Relaxed structures: I41/amd YSi2(001) on Pm-3m TaIr3(100)

1 cell of YSi2(001) on 1 of TaIr3(100), with [100] along [010]; the film is strained by −1.7% and −1.7% in the plane and +2.4% along its normal. The learned potential PET-MAD placed the film on the substrate, for up to three pairs of terminations. DFT then relaxed up to 6 Å on each side of the interface, with the rest of the substrate held and the rest of the film rigid, and the same atoms of each slab alone.

The interface (9 Ir, 8 Si, 3 Ta and 4 Y atoms), relaxed in r2SCAN+rVV10:
24
Lattice="3.886 0 0 0 3.886 0 0 0 38.4" pbc="T T F"
Ir 1.945 1.939 7.095
Ta 0.005 3.884 7.1
Ir 0.002 1.939 8.978
Ir 1.945 3.885 8.978
Ir 1.942 1.942 10.939
Ta 0.001 3.885 10.985
Ir 0 1.942 12.881
Ir 1.943 3.885 12.88
Ir 1.943 1.942 14.818
Ta 0 3.885 14.888
Ir 0 1.942 16.79
Ir 1.943 3.885 16.76
Si 1.943 1.942 18.116
Y 0 3.885 19.354
Si 1.944 1.942 20.487
Si 0.001 1.942 21.797
Y 1.944 3.885 23.014
Si 0.001 1.941 24.215
Si 0.006 0 25.525
Y 1.948 1.944 26.657
Si 0.002 0 27.86
Si 1.942 0 29.148
Y 3.885 1.941 30.327
Si 1.939 3.882 31.445

The slab of Pm-3m TaIr3(100) alone (9 Ir and 3 Ta atoms), relaxed in r2SCAN+rVV10:
12
Lattice="3.886 0 0 0 3.886 0 0 0 23.04" pbc="T T F"
Ir 1.945 1.939 6.734
Ta 0.005 3.884 6.739
Ir 0.002 1.939 8.617
Ir 1.945 3.885 8.617
Ir 1.942 1.942 10.579
Ta 0.001 3.885 10.625
Ir 0 1.942 12.511
Ir 1.943 3.885 12.511
Ir 1.943 1.942 14.465
Ta 0 3.885 14.546
Ir 0.001 1.943 16.308
Ir 1.943 3.885 16.308

The strained slab of I41/amd YSi2(001) alone (8 Si and 4 Y atoms), relaxed in r2SCAN+rVV10:
12
Lattice="3.886 0 0 0 3.886 0 0 0 26.88" pbc="T T F"
Si 1.946 1.939 6.79
Y 0.003 3.882 7.9
Si 1.947 1.939 9.073
Si 0.004 1.939 10.396
Y 1.948 3.882 11.619
Si 0.004 1.939 12.78
Si 0.009 3.884 14.09
Y 1.951 1.942 15.223
Si 0.005 3.884 16.425
Si 1.946 3.884 17.713
Y 0.002 1.939 18.892
Si 1.942 3.88 20.01

The interface (9 Ir, 8 Si, 3 Ta and 4 Y atoms), relaxed in r2SCAN+rVV10:
24
Lattice="3.886 0 0 0 3.886 0 0 0 38.4" pbc="T T F"
Ir 0.003 1.944 7.018
Ir 1.947 3.883 7.018
Ta 0.002 0.001 8.805
Ir 1.942 1.941 8.847
Ir 1.943 0 10.819
Ir 0 1.941 10.819
Ta 0 3.885 12.688
Ir 1.943 1.943 12.761
Ir 1.943 0 14.722
Ir 0 1.943 14.72
Ta 0 0 16.524
Ir 1.943 1.943 16.703
Si 1.943 0.001 18.232
Y 0 1.944 19.388
Si 1.944 0.001 20.593
Si 0 0.003 21.894
Y 1.945 1.947 23.193
Si 0.001 0.004 24.398
Si 0.006 1.949 25.708
Y 1.949 0.007 26.84
Si 0.003 1.949 28.043
Si 1.943 1.949 29.331
Y 3.885 0.004 30.51
Si 1.939 1.945 31.628
